Relaxed structures from a DFT study of WOCl adsorbed on Si-terminated tetragonal WSi2(112)

They can include metastable forms and reference structures, such as a clean host or a free molecule. Learned potentials proposed many of the starting structures, and made any amorphous part.

A slab (ClOSi60W25), relaxed in rev-vdW-DF2 with the first 48 atoms held:
87
Lattice="12.8777 0 0 -3.2607 9.6582 0 0 0 25" pbc="T T F"
Si 3.079 3.092 6
Si 9.518 3.092 6
Si -0.154 6.311 6
Si 6.285 6.311 6
Si 3.051 9.531 6
Si 9.49 9.531 6
Si 5.51 2.3 6.67
Si 11.949 2.3 6.67
Si 2.276 5.519 6.67
Si 8.715 5.519 6.67
Si -0.957 8.739 6.67
Si 5.482 8.739 6.67
W 1.479 1.485 7.322
W 7.918 1.485 7.322
W 4.685 4.705 7.322
W 11.124 4.705 7.322
W 1.451 7.924 7.322
W 7.89 7.924 7.322
Si 3.887 0.671 7.973
Si 10.326 0.671 7.973
Si 0.654 3.89 7.973
Si 7.093 3.89 7.973
Si 3.86 7.109 7.973
Si 10.299 7.109 7.973
Si 3.085 3.098 8.643
Si 9.524 3.098 8.643
Si -0.148 6.317 8.643
Si 6.29 6.317 8.643
Si 3.057 9.537 8.643
Si 9.496 9.537 8.643
W 5.493 2.283 9.294
W 11.932 2.283 9.294
W 2.26 5.503 9.294
W 8.699 5.503 9.294
W -0.973 8.722 9.294
W 5.465 8.722 9.294
Si 1.462 1.468 9.946
Si 7.901 1.468 9.946
Si 4.668 4.688 9.946
Si 11.107 4.688 9.946
Si 1.435 7.907 9.946
Si 7.874 7.907 9.946
Si 3.893 0.676 10.616
Si 10.332 0.676 10.616
Si 0.66 3.896 10.616
Si 7.099 3.896 10.616
Si 3.866 7.115 10.616
Si 10.304 7.115 10.616
W 3.075 3.087 11.25
W 9.524 3.079 11.264
W -0.147 6.306 11.291
W 6.277 6.304 11.323
W 9.483 9.526 11.273
W 3.049 9.55 11.303
Si 5.488 2.303 11.873
Si 11.938 2.306 11.873
Si 2.277 5.51 11.885
Si 8.719 5.5 11.881
Si -0.967 8.732 11.873
Si 5.467 8.738 11.876
Si 4.669 4.665 12.599
Si 1.46 1.435 12.727
Si 7.918 1.47 12.749
Si 1.444 7.889 12.737
Si 7.891 7.909 12.708
Si 11.104 4.667 12.809
W 3.907 0.692 13.172
W 10.354 0.705 13.187
W 0.709 3.912 13.194
W 7.104 3.906 13.178
W 3.885 7.13 13.169
W 10.321 7.136 13.184
Si 3.065 3.018 13.883
Si 9.511 3.073 13.889
Si -0.151 6.275 13.902
Si 3.052 9.44 13.927
Si 9.494 9.467 13.895
Si 6.254 6.255 14.033
Si 5.673 8.674 14.348
Si 5.774 2.104 14.433
Si -0.668 2.179 14.364
Si 2.44 5.443 14.415
Si 8.783 5.541 14.374
Si -0.744 8.662 14.37
W 4.732 4.615 15.192
O 5.343 2.892 15.858
Cl 4.692 5.843 17.137

A slab (ClOSi60W25), relaxed in rev-vdW-DF2 with the first 48 atoms held:
87
Lattice="12.8777 0 0 -3.2607 9.6582 0 0 0 25" pbc="T T F"
Si 3.079 3.092 6
Si 9.518 3.092 6
Si -0.154 6.311 6
Si 6.285 6.311 6
Si 3.051 9.531 6
Si 9.49 9.531 6
Si 5.51 2.3 6.67
Si 11.949 2.3 6.67
Si 2.276 5.519 6.67
Si 8.715 5.519 6.67
Si -0.957 8.739 6.67
Si 5.482 8.739 6.67
W 1.479 1.485 7.322
W 7.918 1.485 7.322
W 4.685 4.705 7.322
W 11.124 4.705 7.322
W 1.451 7.924 7.322
W 7.89 7.924 7.322
Si 3.887 0.671 7.973
Si 10.326 0.671 7.973
Si 0.654 3.89 7.973
Si 7.093 3.89 7.973
Si 3.86 7.109 7.973
Si 10.299 7.109 7.973
Si 3.085 3.098 8.643
Si 9.524 3.098 8.643
Si -0.148 6.317 8.643
Si 6.29 6.317 8.643
Si 3.057 9.537 8.643
Si 9.496 9.537 8.643
W 5.493 2.283 9.294
W 11.932 2.283 9.294
W 2.26 5.503 9.294
W 8.699 5.503 9.294
W -0.973 8.722 9.294
W 5.465 8.722 9.294
Si 1.462 1.468 9.946
Si 7.901 1.468 9.946
Si 4.668 4.688 9.946
Si 11.107 4.688 9.946
Si 1.435 7.907 9.946
Si 7.874 7.907 9.946
Si 3.893 0.676 10.616
Si 10.332 0.676 10.616
Si 0.66 3.896 10.616
Si 7.099 3.896 10.616
Si 3.866 7.115 10.616
Si 10.304 7.115 10.616
W -0.159 6.306 11.242
W 3.068 3.098 11.279
W 9.511 3.088 11.277
W 6.288 6.307 11.266
W 3.043 9.526 11.316
W 9.494 9.541 11.308
Si 5.49 2.312 11.88
Si 11.952 2.294 11.879
Si 2.283 5.508 11.878
Si 8.707 5.513 11.87
Si -0.966 8.728 11.877
Si 5.475 8.728 11.878
Si 1.419 7.921 12.548
Si 7.902 1.477 12.717
Si 11.076 4.684 12.727
Si 1.455 1.48 12.792
Si 4.648 4.688 12.812
Si 7.851 7.899 12.761
W 3.902 0.683 13.188
W 10.34 0.706 13.189
W 0.687 3.926 13.202
W 7.118 3.926 13.182
W 3.886 7.137 13.187
W 10.314 7.125 13.168
Si -0.217 6.317 13.83
Si 3.074 3.068 13.901
Si 9.461 3.092 13.896
Si 6.251 6.31 13.883
Si 9.409 9.519 13.921
Si 3.01 9.486 14.034
Si 5.616 2.301 14.371
Si 11.848 2.555 14.368
Si 8.703 5.656 14.376
Si 5.517 8.805 14.362
Si 2.179 5.701 14.471
Si -1.128 8.951 14.492
W 1.261 7.994 15.013
O -0.406 8.519 15.952
Cl 2.098 6.248 16.739

A slab (ClOSi60W25), relaxed in rev-vdW-DF2 with the first 48 atoms held:
87
Lattice="12.8777 0 0 -3.2607 9.6582 0 0 0 25" pbc="T T F"
Si 3.079 3.092 6
Si 9.518 3.092 6
Si -0.154 6.311 6
Si 6.285 6.311 6
Si 3.051 9.531 6
Si 9.49 9.531 6
Si 5.51 2.3 6.67
Si 11.949 2.3 6.67
Si 2.276 5.519 6.67
Si 8.715 5.519 6.67
Si -0.957 8.739 6.67
Si 5.482 8.739 6.67
W 1.479 1.485 7.322
W 7.918 1.485 7.322
W 4.685 4.705 7.322
W 11.124 4.705 7.322
W 1.451 7.924 7.322
W 7.89 7.924 7.322
Si 3.887 0.671 7.973
Si 10.326 0.671 7.973
Si 0.654 3.89 7.973
Si 7.093 3.89 7.973
Si 3.86 7.109 7.973
Si 10.299 7.109 7.973
Si 3.085 3.098 8.643
Si 9.524 3.098 8.643
Si -0.148 6.317 8.643
Si 6.29 6.317 8.643
Si 3.057 9.537 8.643
Si 9.496 9.537 8.643
W 5.493 2.283 9.294
W 11.932 2.283 9.294
W 2.26 5.503 9.294
W 8.699 5.503 9.294
W -0.973 8.722 9.294
W 5.465 8.722 9.294
Si 1.462 1.468 9.946
Si 7.901 1.468 9.946
Si 4.668 4.688 9.946
Si 11.107 4.688 9.946
Si 1.435 7.907 9.946
Si 7.874 7.907 9.946
Si 3.893 0.676 10.616
Si 10.332 0.676 10.616
Si 0.66 3.896 10.616
Si 7.099 3.896 10.616
Si 3.866 7.115 10.616
Si 10.304 7.115 10.616
W 9.514 3.087 11.25
W 3.085 3.08 11.264
W -0.162 6.303 11.324
W 6.292 6.306 11.291
W 3.044 9.526 11.273
W 9.488 9.55 11.303
Si 5.5 2.305 11.873
Si 11.927 2.303 11.873
Si 2.279 5.5 11.881
Si 8.716 5.51 11.885
Si -0.973 8.737 11.876
Si 5.472 8.733 11.873
Si 11.107 4.665 12.599
Si 7.899 1.435 12.728
Si 1.479 1.47 12.749
Si 1.453 7.909 12.707
Si 7.883 7.89 12.737
Si 4.666 4.667 12.808
W 3.915 0.705 13.187
W 10.346 0.692 13.172
W 0.665 3.906 13.178
W 7.148 3.912 13.194
W 3.882 7.137 13.184
W 10.324 7.129 13.169
Si 9.504 3.019 13.882
Si 3.072 3.072 13.889
Si 6.287 6.277 13.902
Si 9.491 9.44 13.926
Si 3.055 9.469 13.895
Si -0.185 6.254 14.034
Si -0.763 8.671 14.347
Si -0.664 2.104 14.434
Si 5.766 2.183 14.365
Si 8.879 5.443 14.415
Si 2.348 5.537 14.373
Si 5.691 8.666 14.37
W 11.169 4.614 15.193
O 11.782 2.89 15.858
Cl -1.745 5.838 17.141
